Relaxed crystal structures

Li2B (Cmcm), relaxed in r2SCAN:
{"group": "Cmcm", "cell": {"a": 4.006, "b": 12.963, "c": 3.134}, "sites": [["Li", "4c", 0, 0.1739, 0.25], ["Li", "4c", 0, 0.4185, 0.25], ["B", "4a", 0, 0, 0]]}

Li2B (P-3m1), relaxed in r2SCAN:
{"group": "P-3m1", "cell": {"a": 3.026, "c": 11.034}, "sites": [["Li", "2c", 0, 0, 0.1316], ["Li", "2d", "1/3", "2/3", 0.3866], ["B", "2d", "1/3", "2/3", 0]]}

Pd2B (Pnnm), relaxed in PBEsol:
{"group": "Pnnm", "cell": {"a": 4.695, "b": 5.089, "c": 3.116}, "sites": [["Pd", "4g", 0.2528, 0.3442, 0], ["B", "2a", 0, 0, 0]]}
